Relaxed structures: P41212 MgAs4(100) on P-3m1 Ge2Sb2Te5(0001)

2 cells of MgAs4(100) on 11 of Ge2Sb2Te5(0001), with [010] along [5-4-10]; the film is strained by +4.7% and −4.3% in the plane and −0.3% along its normal. The learned potential PET-MAD placed the film on the substrate, for up to three pairs of terminations. DFT then relaxed up to 6 Å on each side of the interface, with the rest of the substrate held and the rest of the film rigid, and the same atoms of each slab alone.

The interface (144 As, 44 Ge, 36 Mg, 44 Sb and 110 Te atoms), relaxed in r2SCAN+rVV10:
378
Lattice="-2.1216 11.0243 0 -14.8514 -3.6748 0 0 0 71.68" pbc="T T F"
Te -12.727 -2.448 6.689
Te -14.848 1.227 6.689
Te -10.605 1.227 6.689
Te -6.362 1.227 6.689
Te -2.118 1.227 6.689
Te -12.727 4.902 6.689
Te -8.483 4.902 6.689
Te -4.24 4.902 6.689
Te -10.605 8.577 6.689
Te -6.362 8.577 6.689
Te -2.118 8.577 6.689
Sb -14.846 -3.671 8.395
Sb -12.724 0.004 8.395
Sb -8.481 0.004 8.395
Sb -4.238 0.004 8.395
Sb -14.846 3.679 8.395
Sb -10.603 3.679 8.395
Sb -6.359 3.679 8.395
Sb -2.116 3.679 8.395
Sb -12.724 7.353 8.395
Sb -8.481 7.353 8.395
Sb -4.238 7.353 8.395
Te -14.849 -1.223 10.411
Te -10.606 -1.223 10.411
Te -6.363 -1.223 10.411
Te -12.728 2.452 10.411
Te -8.485 2.452 10.411
Te -4.241 2.452 10.411
Te -14.849 6.127 10.411
Te -10.606 6.127 10.411
Te -6.363 6.127 10.411
Te -2.12 6.127 10.411
Te -4.241 9.802 10.411
Ge -12.73 -2.45 12.071
Ge -14.851 1.225 12.071
Ge -10.608 1.225 12.071
Ge -6.365 1.225 12.071
Ge -2.122 1.225 12.071
Ge -12.73 4.9 12.071
Ge -8.487 4.9 12.071
Ge -4.243 4.9 12.071
Ge -10.608 8.574 12.071
Ge -6.365 8.575 12.071
Ge -2.122 8.575 12.071
Te -12.73 0 13.789
Te -8.486 0 13.789
Te -4.243 0 13.789
Te 0 0 13.789
Te -14.851 3.675 13.789
Te -10.608 3.675 13.789
Te -6.365 3.675 13.789
Te -2.122 3.675 13.789
Te -12.73 7.349 13.789
Te -8.487 7.349 13.789
Te -4.243 7.349 13.789
Ge -14.851 -1.225 15.508
Ge -10.608 -1.225 15.508
Ge -6.365 -1.225 15.508
Ge -12.73 2.45 15.508
Ge -8.486 2.45 15.508
Ge -4.243 2.45 15.508
Ge -14.851 6.125 15.508
Ge -10.608 6.125 15.508
Ge -6.365 6.125 15.508
Ge -2.122 6.125 15.508
Ge -4.243 9.799 15.508
Te -12.73 -2.45 17.167
Te -14.851 1.225 17.167
Te -10.608 1.225 17.167
Te -6.365 1.225 17.167
Te -2.122 1.225 17.167
Te -12.73 4.9 17.167
Te -8.487 4.9 17.167
Te -4.243 4.9 17.167
Te -10.608 8.574 17.167
Te -6.365 8.575 17.167
Te -2.122 8.575 17.167
Sb -12.73 0 19.197
Sb -8.486 0 19.197
Sb -4.243 0 19.197
Sb 0 0 19.197
Sb -14.851 3.675 19.197
Sb -10.608 3.675 19.197
Sb -6.365 3.675 19.197
Sb -2.122 3.675 19.197
Sb -12.73 7.349 19.197
Sb -8.487 7.349 19.197
Sb -4.243 7.349 19.197
Te -14.851 -1.225 20.899
Te -10.608 -1.225 20.899
Te -6.365 -1.225 20.899
Te -12.73 2.45 20.899
Te -8.486 2.45 20.899
Te -4.243 2.45 20.899
Te -14.851 6.125 20.899
Te -10.608 6.125 20.899
Te -6.365 6.125 20.899
Te -2.122 6.125 20.899
Te -4.243 9.799 20.899
Te -12.73 -2.45 24.01
Te -14.851 1.225 24.01
Te -10.608 1.225 24.01
Te -6.365 1.225 24.01
Te -2.122 1.225 24.01
Te -12.73 4.9 24.01
Te -8.487 4.9 24.01
Te -4.243 4.9 24.01
Te -10.608 8.574 24.01
Te -6.365 8.575 24.01
Te -2.122 8.575 24.01
Sb -12.73 0 25.712
Sb -8.486 0 25.712
Sb -4.243 0 25.712
Sb 0 0 25.712
Sb -14.851 3.675 25.712
Sb -10.608 3.675 25.712
Sb -6.365 3.675 25.712
Sb -2.122 3.675 25.712
Sb -12.73 7.349 25.712
Sb -8.487 7.349 25.712
Sb -4.243 7.349 25.712
Te -14.851 -1.225 27.742
Te -10.608 -1.225 27.742
Te -6.365 -1.225 27.742
Te -12.73 2.45 27.742
Te -8.486 2.45 27.742
Te -4.243 2.45 27.742
Te -14.851 6.125 27.742
Te -10.608 6.125 27.742
Te -6.365 6.125 27.742
Te -2.122 6.125 27.742
Te -4.243 9.799 27.742
Ge -12.73 -2.45 29.401
Ge -14.851 1.225 29.401
Ge -10.608 1.225 29.401
Ge -6.365 1.225 29.401
Ge -2.122 1.225 29.401
Ge -12.73 4.9 29.401
Ge -8.487 4.9 29.401
Ge -4.243 4.9 29.401
Ge -10.608 8.574 29.401
Ge -6.365 8.575 29.401
Ge -2.122 8.575 29.401
Te -12.73 0 31.12
Te -8.486 0 31.12
Te -4.243 0 31.12
Te 0 0 31.12
Te -14.851 3.675 31.12
Te -10.608 3.675 31.12
Te -6.365 3.675 31.12
Te -2.122 3.675 31.12
Te -12.73 7.349 31.12
Te -8.487 7.349 31.12
Te -4.243 7.349 31.12
Ge -14.851 -1.225 32.838
Ge -10.608 -1.225 32.838
Ge -6.365 -1.225 32.838
Ge -12.73 2.45 32.838
Ge -8.486 2.45 32.838
Ge -4.243 2.45 32.838
Ge -14.851 6.125 32.838
Ge -10.608 6.125 32.838
Ge -6.365 6.125 32.838
Ge -2.122 6.125 32.838
Ge -4.243 9.799 32.838
Te -12.72 -2.446 34.525
Te -14.855 1.206 34.489
Te -10.599 1.22 34.487
Te -6.395 1.237 34.534
Te -2.125 1.246 34.545
Te -12.758 4.888 34.536
Te -8.474 4.927 34.49
Te -4.245 4.896 34.496
Te -10.602 8.586 34.509
Te -6.376 8.603 34.497
Te -2.136 8.565 34.464
Sb -12.696 -0.121 36.406
Sb -2.235 10.994 36.418
Sb -10.519 3.676 36.514
Sb -12.688 7.254 36.53
Sb -8.402 7.379 36.482
Sb -8.454 0.034 36.56
Sb -4.29 0.017 36.554
Sb -14.825 3.63 36.553
Sb -6.34 3.683 36.594
Sb -2.156 3.736 36.59
Sb -4.206 7.328 36.649
Te -14.84 -1.282 38.13
Te -12.667 2.535 38.23
Te -14.805 6.06 38.219
Te -10.531 6.097 38.216
Te -4.293 9.825 38.221
Te -10.636 -1.278 38.271
Te -6.367 -1.214 38.266
Te -8.467 2.472 38.293
Te -4.25 2.479 38.293
Te -6.356 6.15 38.288
Te -2.169 6.178 38.471
Mg -12.801 4.818 40.173
Mg -12.343 -0.054 40.422
As -14.83 0.972 40.503
As -16.832 7.193 40.637
As -1.89 1.41 40.903
As -3.668 7.622 40.904
As -10.671 1.822 41.1
As -11.856 7.064 41.05
As -14.153 3.045 41.644
As -13.096 -2.332 41.729
As -1.132 3.387 42.259
As -4.229 5.861 42.405
As -2.414 9.08 42.36
As -3.103 0.187 42.603
Mg -9.06 0.329 42.638
Mg -10.079 5.838 42.632
As -12.25 2.145 42.941
As -13.407 7.484 42.893
As -6.697 -0.969 43
As -7.729 4.515 43.024
As -4.672 1.894 43.398
As -15.58 3.925 43.393
As -5.803 7.433 43.476
As -14.432 -1.584 43.59
As -10.719 -1.356 43.865
As -11.734 4.274 43.971
As -8.56 2.549 44.225
Mg -2.274 5.434 44.234
As -9.614 8.069 44.187
Mg -1.161 -0.057 44.392
Mg -12.774 0.001 44.902
As -5.715 0.211 44.882
Mg -13.884 5.442 44.923
As -6.788 5.698 44.93
As -3.744 3.302 45.214
As -4.803 8.809 45.254
As -9.235 -2.024 45.633
As -10.265 3.499 45.704
As -14.99 1.142 45.837
As -16.036 6.628 45.867
As -7.2 1.761 46.063
As -8.286 7.281 46.054
As -2.154 1.804 46.258
As -3.215 7.316 46.258
As -11.094 1.369 46.463
As -12.155 6.881 46.463
As -13.102 -2.326 46.869
As -14.163 3.186 46.869
Mg -5.737 3.896 46.975
Mg -6.798 9.408 46.975
Mg -8.939 0.232 47.567
Mg -10 5.744 47.567
As -1.117 3.542 47.686
As -2.178 9.055 47.686
As -3.149 0.442 48.012
As -4.209 5.954 48.012
As -12.48 2.143 48.3
As -13.54 7.655 48.3
As -6.747 -0.97 48.537
As -7.808 4.542 48.537
As -14.437 -1.654 48.775
As -15.498 3.859 48.775
As -4.709 2.001 48.947
As -5.77 7.514 48.947
As -10.617 -1.236 49.155
As -11.678 4.277 49.155
As -8.616 2.466 49.556
As -9.677 7.978 49.556
Mg -1.122 -0.087 49.672
Mg -2.183 5.425 49.672
Mg -12.773 -0.092 50.258
Mg -13.834 5.42 50.258
As -5.745 0.264 50.382
As -6.806 5.777 50.382
As -3.712 3.362 50.698
As -4.773 8.874 50.698
As -9.235 -2.006 50.995
As -10.296 3.506 50.995
As -14.962 1.105 51.232
As -16.023 6.617 51.232
As -7.279 1.789 51.461
As -8.34 7.301 51.461
As -2.154 1.804 51.642
As -3.215 7.316 51.642
As -11.094 1.369 51.847
As -12.155 6.881 51.847
As -13.102 -2.326 52.254
As -14.163 3.186 52.254
Mg -5.737 3.896 52.359
Mg -6.798 9.408 52.359
Mg -8.939 0.232 52.951
Mg -10 5.744 52.951
As -1.117 3.542 53.071
As -2.178 9.055 53.071
As -3.149 0.442 53.396
As -4.209 5.954 53.396
As -12.48 2.143 53.684
As -13.54 7.655 53.684
As -6.747 -0.97 53.921
As -7.808 4.542 53.921
As -14.437 -1.654 54.159
As -15.498 3.859 54.159
As -4.709 2.001 54.331
As -5.77 7.514 54.331
As -10.617 -1.236 54.539
As -11.678 4.277 54.539
As -8.616 2.466 54.94
As -9.677 7.978 54.94
Mg -1.122 -0.087 55.056
Mg -2.183 5.425 55.056
Mg -12.773 -0.092 55.642
Mg -13.834 5.42 55.642
As -5.745 0.264 55.767
As -6.806 5.777 55.767
As -3.712 3.362 56.083
As -4.773 8.874 56.083
As -9.235 -2.006 56.379
As -10.296 3.506 56.379
As -14.962 1.105 56.616
As -16.023 6.617 56.616
As -7.279 1.789 56.845
As -8.34 7.301 56.845
As -2.154 1.804 57.026
As -3.215 7.316 57.026
As -11.094 1.369 57.232
As -12.155 6.881 57.232
As -13.102 -2.326 57.638
As -14.163 3.186 57.638
Mg -5.737 3.896 57.743
Mg -6.798 9.408 57.743
Mg -8.939 0.232 58.336
Mg -10 5.744 58.336
As -1.117 3.542 58.455
As -2.178 9.055 58.455
As -3.149 0.442 58.78
As -4.209 5.954 58.78
As -12.48 2.143 59.068
As -13.54 7.655 59.068
As -6.747 -0.97 59.305
As -7.808 4.542 59.305
As -14.421 -1.639 59.542
As -15.482 3.873 59.542
As -4.707 2.021 59.64
As -5.768 7.533 59.64
As -10.607 -1.265 59.948
As -11.668 4.247 59.948
Mg -1.115 -0.042 60.392
As -8.577 2.504 60.391
Mg -2.176 5.47 60.392
As -9.638 8.016 60.391
Mg -12.716 -0.134 61.008
Mg -13.776 5.378 61.008
As -5.786 0.363 61.109
As -6.846 5.875 61.109
As -3.601 3.341 61.327
As -4.662 8.853 61.327
As -9.207 -1.947 61.806
As -10.268 3.565 61.806
As -15.005 0.94 62.088
As -16.066 6.452 62.088
As -7.279 1.851 62.32
As -8.34 7.363 62.32
As -10.824 1.292 62.519
As -2.405 1.561 62.466
As -11.885 6.804 62.519
As -3.466 7.074 62.466
Mg -5.653 4.057 62.75
Mg -6.713 9.569 62.75
As -13.187 -2.375 62.986
As -14.248 3.138 62.986
As -12.806 1.297 63.727
As -13.866 6.809 63.727
As -1.197 3.222 63.857
As -2.258 8.734 63.857
As -3.762 0.579 64.256
As -4.823 6.091 64.256
Mg -1.368 -0.082 64.773
Mg -2.429 5.43 64.773
As -14.401 -1.826 65.021
As -15.461 3.686 65.021

The strained slab of P41212 MgAs4(100) alone (144 As and 36 Mg atoms), relaxed in r2SCAN+rVV10:
180
Lattice="-2.1216 11.0243 0 -14.8514 -3.6748 0 0 0 38.4" pbc="T T F"
As -15.019 0.927 6.775
As -16.889 7.151 6.922
Mg -12.621 -0.037 7.062
As -1.912 1.391 7.256
Mg -11.863 4.226 7.38
As -11.763 6.855 7.388
As -10.793 1.729 7.568
As -2.754 7.165 7.841
As -14.117 2.914 7.859
As -13.091 -2.469 8.057
As -1.116 3.322 8.644
As -2.475 9.355 8.872
As -3.054 0.185 9.047
As -4.332 5.832 9.023
Mg -9.071 0.344 9.158
Mg -10.041 5.983 9.231
As -13.346 7.316 9.184
As -12.385 2.033 9.438
As -6.702 -0.943 9.488
As -15.682 3.855 9.502
As -7.758 4.569 9.544
As -14.372 -1.63 9.933
As -4.635 1.893 9.851
As -5.832 7.48 9.991
As -10.739 -1.472 10.209
As -11.817 4.208 10.382
As -8.566 2.568 10.683
Mg -2.334 5.294 10.742
As -9.596 8.13 10.725
Mg -1.194 0.009 10.897
As -5.702 0.238 11.345
Mg -12.766 -0.154 11.423
Mg -13.881 5.456 11.413
As -6.806 5.75 11.445
As -3.755 3.258 11.713
As -4.792 8.829 11.761
As -9.309 -2.029 12.063
As -10.314 3.473 12.135
As -14.979 1.105 12.289
As -16.056 6.61 12.311
As -7.217 1.766 12.524
As -8.306 7.302 12.594
As -2.155 1.782 12.722
As -3.215 7.294 12.722
As -11.095 1.347 12.927
As -12.155 6.86 12.927
As -13.103 -2.347 13.333
As -14.163 3.165 13.333
Mg -5.737 3.874 13.439
Mg -6.798 9.386 13.439
Mg -8.939 0.21 14.031
Mg -10 5.722 14.031
As -1.117 3.521 14.15
As -2.178 9.033 14.15
As -3.149 0.42 14.476
As -4.21 5.932 14.476
As -12.48 2.121 14.764
As -13.541 7.633 14.764
As -6.748 -0.992 15.001
As -7.809 4.52 15.001
As -14.437 -1.675 15.239
As -15.498 3.837 15.239
As -4.71 1.98 15.411
As -5.77 7.492 15.411
As -10.617 -1.257 15.619
As -11.678 4.255 15.619
As -8.616 2.444 16.02
As -9.677 7.956 16.02
Mg -1.123 -0.109 16.136
Mg -2.183 5.404 16.136
Mg -12.774 -0.114 16.722
Mg -13.834 5.398 16.722
As -5.745 0.243 16.846
As -6.806 5.755 16.846
As -3.712 3.34 17.162
As -4.773 8.852 17.162
As -9.236 -2.028 17.459
As -10.296 3.484 17.459
As -14.963 1.083 17.696
As -16.023 6.595 17.696
As -7.279 1.767 17.925
As -8.34 7.279 17.925
As -2.155 1.782 18.106
As -3.215 7.294 18.106
As -11.095 1.347 18.311
As -12.155 6.86 18.311
As -13.103 -2.347 18.718
As -14.163 3.165 18.718
Mg -5.737 3.874 18.823
Mg -6.798 9.386 18.823
Mg -8.939 0.21 19.415
Mg -10 5.722 19.415
As -1.117 3.521 19.535
As -2.178 9.033 19.535
As -3.149 0.42 19.86
As -4.21 5.932 19.86
As -12.48 2.121 20.148
As -13.541 7.633 20.148
As -6.748 -0.992 20.385
As -7.809 4.52 20.385
As -14.437 -1.675 20.623
As -15.498 3.837 20.623
As -4.71 1.98 20.796
As -5.77 7.492 20.796
As -10.617 -1.257 21.003
As -11.678 4.255 21.003
As -8.616 2.444 21.404
As -9.677 7.956 21.404
Mg -1.123 -0.109 21.52
Mg -2.183 5.404 21.52
Mg -12.774 -0.114 22.106
Mg -13.834 5.398 22.106
As -5.745 0.243 22.231
As -6.806 5.755 22.231
As -3.712 3.34 22.547
As -4.773 8.852 22.547
As -9.236 -2.028 22.843
As -10.296 3.484 22.843
As -14.963 1.083 23.08
As -16.023 6.595 23.08
As -7.279 1.767 23.309
As -8.34 7.279 23.309
As -2.155 1.782 23.49
As -3.215 7.294 23.49
As -11.095 1.347 23.696
As -12.155 6.86 23.696
As -13.103 -2.347 24.102
As -14.163 3.165 24.102
Mg -5.737 3.874 24.207
Mg -6.798 9.386 24.207
Mg -8.939 0.21 24.8
Mg -10 5.722 24.8
As -1.117 3.521 24.919
As -2.178 9.033 24.919
As -3.149 0.42 25.244
As -4.21 5.932 25.244
As -12.48 2.121 25.532
As -13.541 7.633 25.532
As -6.748 -0.992 25.769
As -7.809 4.52 25.769
As -14.421 -1.661 26.006
As -15.482 3.851 26.006
As -4.708 1.999 26.104
As -5.769 7.511 26.104
As -10.607 -1.287 26.412
As -11.668 4.225 26.412
Mg -1.115 -0.064 26.856
As -8.577 2.482 26.855
Mg -2.176 5.448 26.856
As -9.638 7.994 26.855
Mg -12.716 -0.155 27.472
Mg -13.777 5.357 27.472
As -5.786 0.341 27.573
As -6.847 5.853 27.573
As -3.601 3.319 27.791
As -4.662 8.831 27.791
As -9.207 -1.969 28.27
As -10.268 3.543 28.27
As -15.005 0.918 28.552
As -16.066 6.43 28.552
As -7.279 1.829 28.784
As -8.34 7.341 28.784
As -2.405 1.54 28.93
As -3.466 7.052 28.93
As -10.824 1.27 28.983
As -11.885 6.782 28.983
Mg -5.653 4.035 29.215
Mg -6.714 9.547 29.215
As -13.188 -2.396 29.45
As -14.249 3.116 29.45
As -12.806 1.275 30.191
As -13.867 6.788 30.191
As -1.198 3.2 30.321
As -2.258 8.713 30.321
As -3.762 0.557 30.72
As -4.823 6.069 30.72
Mg -1.368 -0.104 31.237
Mg -2.429 5.408 31.237
As -14.401 -1.848 31.485
As -15.462 3.664 31.485

The interface (144 As, 44 Ge, 36 Mg, 44 Sb and 110 Te atoms), relaxed in r2SCAN+rVV10:
378
Lattice="-2.1216 11.0243 0 -14.8514 -3.6748 0 0 0 76.8" pbc="T T F"
Te -12.727 -2.448 8.647
Te -14.848 1.227 8.647
Te -10.605 1.227 8.647
Te -6.362 1.227 8.647
Te -2.118 1.227 8.647
Te -12.727 4.902 8.647
Te -8.483 4.902 8.647
Te -4.24 4.902 8.647
Te -10.605 8.577 8.647
Te -6.362 8.577 8.647
Te -2.118 8.577 8.647
Sb -14.846 -3.671 10.353
Sb -12.724 0.004 10.353
Sb -8.481 0.004 10.353
Sb -4.238 0.004 10.353
Sb -14.846 3.679 10.353
Sb -10.603 3.679 10.353
Sb -6.359 3.679 10.353
Sb -2.116 3.679 10.353
Sb -12.724 7.353 10.353
Sb -8.481 7.353 10.353
Sb -4.238 7.353 10.353
Te -14.849 -1.223 12.369
Te -10.606 -1.223 12.369
Te -6.363 -1.223 12.369
Te -12.728 2.452 12.369
Te -8.485 2.452 12.369
Te -4.241 2.452 12.369
Te -14.849 6.127 12.369
Te -10.606 6.127 12.369
Te -6.363 6.127 12.369
Te -2.12 6.127 12.369
Te -4.241 9.802 12.369
Ge -12.73 -2.45 14.028
Ge -14.851 1.225 14.028
Ge -10.608 1.225 14.028
Ge -6.365 1.225 14.028
Ge -2.122 1.225 14.028
Ge -12.73 4.9 14.028
Ge -8.487 4.9 14.028
Ge -4.243 4.9 14.028
Ge -10.608 8.574 14.028
Ge -6.365 8.575 14.028
Ge -2.122 8.575 14.028
Te -12.73 0 15.747
Te -8.486 0 15.747
Te -4.243 0 15.747
Te 0 0 15.747
Te -14.851 3.675 15.747
Te -10.608 3.675 15.747
Te -6.365 3.675 15.747
Te -2.122 3.675 15.747
Te -12.73 7.349 15.747
Te -8.487 7.349 15.747
Te -4.243 7.349 15.747
Ge -14.851 -1.225 17.466
Ge -10.608 -1.225 17.466
Ge -6.365 -1.225 17.466
Ge -12.73 2.45 17.466
Ge -8.486 2.45 17.466
Ge -4.243 2.45 17.466
Ge -14.851 6.125 17.466
Ge -10.608 6.125 17.466
Ge -6.365 6.125 17.466
Ge -2.122 6.125 17.466
Ge -4.243 9.799 17.466
Te -12.73 -2.45 19.125
Te -14.851 1.225 19.125
Te -10.608 1.225 19.125
Te -6.365 1.225 19.125
Te -2.122 1.225 19.125
Te -12.73 4.9 19.125
Te -8.487 4.9 19.125
Te -4.243 4.9 19.125
Te -10.608 8.574 19.125
Te -6.365 8.575 19.125
Te -2.122 8.575 19.125
Sb -12.73 0 21.155
Sb -8.486 0 21.155
Sb -4.243 0 21.155
Sb 0 0 21.155
Sb -14.851 3.675 21.155
Sb -10.608 3.675 21.155
Sb -6.365 3.675 21.155
Sb -2.122 3.675 21.155
Sb -12.73 7.349 21.155
Sb -8.487 7.349 21.155
Sb -4.243 7.349 21.155
Te -14.851 -1.225 22.857
Te -10.608 -1.225 22.857
Te -6.365 -1.225 22.857
Te -12.73 2.45 22.857
Te -8.486 2.45 22.857
Te -4.243 2.45 22.857
Te -14.851 6.125 22.857
Te -10.608 6.125 22.857
Te -6.365 6.125 22.857
Te -2.122 6.125 22.857
Te -4.243 9.799 22.857
Te -12.73 -2.45 25.968
Te -14.851 1.225 25.968
Te -10.608 1.225 25.968
Te -6.365 1.225 25.968
Te -2.122 1.225 25.968
Te -12.73 4.9 25.968
Te -8.487 4.9 25.968
Te -4.243 4.9 25.968
Te -10.608 8.574 25.968
Te -6.365 8.575 25.968
Te -2.122 8.575 25.968
Sb -12.73 0 27.67
Sb -8.486 0 27.67
Sb -4.243 0 27.67
Sb 0 0 27.67
Sb -14.851 3.675 27.67
Sb -10.608 3.675 27.67
Sb -6.365 3.675 27.67
Sb -2.122 3.675 27.67
Sb -12.73 7.349 27.67
Sb -8.487 7.349 27.67
Sb -4.243 7.349 27.67
Te -14.851 -1.225 29.7
Te -10.608 -1.225 29.7
Te -6.365 -1.225 29.7
Te -12.73 2.45 29.7
Te -8.486 2.45 29.7
Te -4.243 2.45 29.7
Te -14.851 6.125 29.7
Te -10.608 6.125 29.7
Te -6.365 6.125 29.7
Te -2.122 6.125 29.7
Te -4.243 9.799 29.7
Ge -12.73 -2.45 31.359
Ge -14.851 1.225 31.359
Ge -10.608 1.225 31.359
Ge -6.365 1.225 31.359
Ge -2.122 1.225 31.359
Ge -12.73 4.9 31.359
Ge -8.487 4.9 31.359
Ge -4.243 4.9 31.359
Ge -10.608 8.574 31.359
Ge -6.365 8.575 31.359
Ge -2.122 8.575 31.359
Te -12.73 0 33.078
Te -8.486 0 33.078
Te -4.243 0 33.078
Te 0 0 33.078
Te -14.851 3.675 33.078
Te -10.608 3.675 33.078
Te -6.365 3.675 33.078
Te -2.122 3.675 33.078
Te -12.73 7.349 33.078
Te -8.487 7.349 33.078
Te -4.243 7.349 33.078
Ge -14.851 -1.225 34.796
Ge -10.608 -1.225 34.796
Ge -6.365 -1.225 34.796
Ge -12.73 2.45 34.796
Ge -8.486 2.45 34.796
Ge -4.243 2.45 34.796
Ge -14.851 6.125 34.796
Ge -10.608 6.125 34.796
Ge -6.365 6.125 34.796
Ge -2.122 6.125 34.796
Ge -4.243 9.799 34.796
Te -6.404 1.204 36.402
Te -12.737 -2.443 36.496
Te -10.619 1.233 36.465
Te -2.13 1.228 36.466
Te -14.822 1.251 36.453
Te -12.769 4.924 36.46
Te -8.501 4.904 36.456
Te -4.237 4.897 36.455
Te -10.611 8.572 36.504
Te -6.376 8.562 36.466
Te -2.137 8.573 36.48
Sb -4.277 -0.069 38.339
Sb -14.769 -3.603 38.429
Sb -6.364 3.691 38.432
Sb -12.73 0.025 38.53
Sb -8.508 0.03 38.519
Sb -14.847 3.692 38.498
Sb -10.601 3.671 38.508
Sb -2.086 3.683 38.51
Sb -12.725 7.338 38.539
Sb -4.239 7.255 38.492
Sb -8.55 7.368 38.507
Te -4.215 2.452 40.086
Te -4.323 9.826 40.072
Te -14.845 -1.215 40.227
Te -10.605 -1.206 40.224
Te -6.389 -1.202 40.203
Te -12.733 2.473 40.216
Te -8.502 2.494 40.207
Te -6.384 6.033 40.236
Te -14.873 6.141 40.218
Te -10.611 6.126 40.231
Te -2.135 6.119 40.239
Mg -4.887 4.106 42.491
Mg -5.758 9.599 42.6
As -6.569 2.025 42.737
As -7.487 7.623 42.81
As -2.374 3.556 43.244
As -3.321 8.924 43.384
As -4.726 0.793 43.695
As -5.734 6.316 43.815
As -0.422 0.067 44.238
As -1.515 5.625 44.259
Mg -8.005 2.712 44.828
Mg -9.046 8.236 44.857
As -3.401 2.369 45.092
As -4.419 7.852 45.242
As -5.437 -0.68 45.501
As -6.509 4.807 45.546
As -14.81 0.947 45.849
As -15.887 6.497 45.91
As -9.264 -2.105 45.966
As -10.335 3.408 45.971
As -1.811 0.837 46.124
As -2.851 6.276 46.219
As -12.853 -2.528 46.55
As -7.051 0.755 46.514
As -13.939 2.951 46.537
As -8.122 6.255 46.53
As -10.93 1.235 46.983
As -11.991 6.755 46.992
Mg -4.44 4.199 47.098
Mg -5.498 9.772 47.096
Mg -15.096 -1.277 47.699
Mg -16.151 4.232 47.714
As -8.12 -1.016 47.834
As -9.199 4.49 47.847
As -6.02 2.158 48.19
As -7.08 7.676 48.186
As -12.589 2.248 48.453
As -13.644 7.767 48.47
As -2.422 3.559 48.698
As -3.486 9.079 48.694
As -9.595 0.58 48.919
As -10.662 6.096 48.93
As -4.458 0.572 49.106
As -5.519 6.084 49.106
As -13.398 0.137 49.312
As -14.459 5.649 49.312
As -0.554 0.117 49.718
As -1.615 5.629 49.718
Mg -8.04 2.664 49.823
Mg -9.101 8.176 49.823
Mg -11.242 -1 50.416
Mg -12.303 4.512 50.416
As -3.42 2.31 50.535
As -4.481 7.822 50.535
As -5.452 -0.79 50.86
As -6.513 4.722 50.86
As -14.783 0.911 51.148
As -15.844 6.423 51.148
As -9.051 -2.202 51.385
As -10.112 3.31 51.385
As -1.889 0.789 51.623
As -2.95 6.301 51.623
As -7.013 0.769 51.796
As -8.073 6.281 51.796
As -12.921 -2.468 52.004
As -13.981 3.045 52.004
As -10.919 1.234 52.404
As -11.98 6.746 52.404
Mg -4.487 4.193 52.52
Mg -5.548 9.706 52.52
Mg -15.077 -1.324 53.107
Mg -16.137 4.188 53.107
As -8.049 -0.968 53.231
As -9.11 4.545 53.231
As -6.015 2.13 53.547
As -7.076 7.642 53.547
As -12.6 2.274 53.844
As -13.66 7.786 53.844
As -2.414 3.547 54.08
As -3.475 9.06 54.08
As -9.583 0.557 54.31
As -10.643 6.069 54.31
As -4.458 0.572 54.491
As -5.519 6.084 54.491
As -13.398 0.137 54.696
As -14.459 5.649 54.696
As -0.554 0.117 55.102
As -1.615 5.629 55.102
Mg -8.04 2.664 55.208
Mg -9.101 8.176 55.208
Mg -11.242 -1 55.8
Mg -12.303 4.512 55.8
As -3.42 2.31 55.919
As -4.481 7.822 55.919
As -5.452 -0.79 56.245
As -6.513 4.722 56.245
As -14.783 0.911 56.533
As -15.844 6.423 56.533
As -9.051 -2.202 56.769
As -10.112 3.31 56.769
As -1.889 0.789 57.008
As -2.95 6.301 57.008
As -7.013 0.769 57.18
As -8.073 6.281 57.18
As -12.921 -2.468 57.388
As -13.981 3.045 57.388
As -10.919 1.234 57.789
As -11.98 6.746 57.789
Mg -4.487 4.193 57.904
Mg -5.548 9.706 57.904
Mg -15.077 -1.324 58.491
Mg -16.137 4.188 58.491
As -8.049 -0.968 58.615
As -9.11 4.545 58.615
As -6.015 2.13 58.931
As -7.076 7.642 58.931
As -12.6 2.274 59.228
As -13.66 7.786 59.228
As -2.414 3.547 59.465
As -3.475 9.06 59.465
As -9.583 0.557 59.694
As -10.643 6.069 59.694
As -4.458 0.572 59.875
As -5.519 6.084 59.875
As -13.398 0.137 60.08
As -14.459 5.649 60.08
As -0.554 0.117 60.486
As -1.615 5.629 60.486
Mg -8.04 2.664 60.592
Mg -9.101 8.176 60.592
Mg -11.242 -1 61.184
Mg -12.303 4.512 61.184
As -3.42 2.31 61.303
As -4.481 7.822 61.303
As -5.452 -0.79 61.629
As -6.513 4.722 61.629
As -14.783 0.911 61.917
As -15.844 6.423 61.917
As -9.051 -2.202 62.154
As -10.112 3.31 62.154
As -1.887 0.813 62.383
As -2.948 6.325 62.383
As -7.038 0.776 62.527
As -8.099 6.288 62.527
As -12.967 -2.45 62.711
As -14.028 3.062 62.711
As -10.832 1.176 63.139
As -11.893 6.688 63.139
Mg -4.501 4.308 63.336
Mg -5.561 9.82 63.336
Mg -15.144 -1.32 63.919
Mg -16.205 4.192 63.919
As -7.972 -0.992 64.003
As -9.033 4.52 64.003
As -6.025 2.124 64.25
As -7.086 7.637 64.25
As -12.581 2.219 64.44
As -13.642 7.731 64.44
As -2.461 3.612 64.89
As -3.522 9.124 64.89
As -9.528 0.505 65.085
As -10.588 6.017 65.085
As -4.498 0.657 65.153
As -5.559 6.169 65.153
As -13.421 0.186 65.382
As -14.482 5.698 65.382
As -0.584 0.184 65.855
As -1.645 5.696 65.855
Mg -11.34 -1.201 66.121
Mg -12.4 4.311 66.121
As -3.549 2.306 66.662
As -4.61 7.818 66.662
As -14.602 1.213 67.24
As -15.663 6.725 67.24
As -1.952 0.83 67.756
As -3.013 6.342 67.756
Mg -14.692 -1.314 68.094
Mg -15.753 4.198 68.094
As -12.378 -2.441 68.205
As -13.439 3.071 68.205
